Relaxed crystal structures

Sc11Ge10 (I4/mmm), relaxed in r2SCAN:
{"group": "I4/mmm", "cell": {"a": 10.276, "c": 15.308}, "sites": [["Sc", "4e", 0, 0, 0.3372], ["Sc", "8h", 0.1762, 0.1762, 0], ["Sc", "16n", 0, 0.2521, 0.1895], ["Sc", "16n", 0, 0.3282, 0.3984], ["Ge", "4d", 0, 0.5, 0.25], ["Ge", "4e", 0, 0, 0.1158], ["Ge", "8h", 0.3754, 0.3754, 0], ["Ge", "8i", 0.3564, 0, 0], ["Ge", "16m", 0.2069, 0.2069, 0.3213]]}

Sc3Ge2 (P4/mbm), relaxed in r2SCAN:
{"group": "P4/mbm", "cell": {"a": 7.094, "c": 3.977}, "sites": [["Sc", "2a", 0, 0, 0], ["Sc", "4h", 0.1717, 0.6717, 0.5], ["Ge", "4g", 0.3705, 0.8705, 0]]}
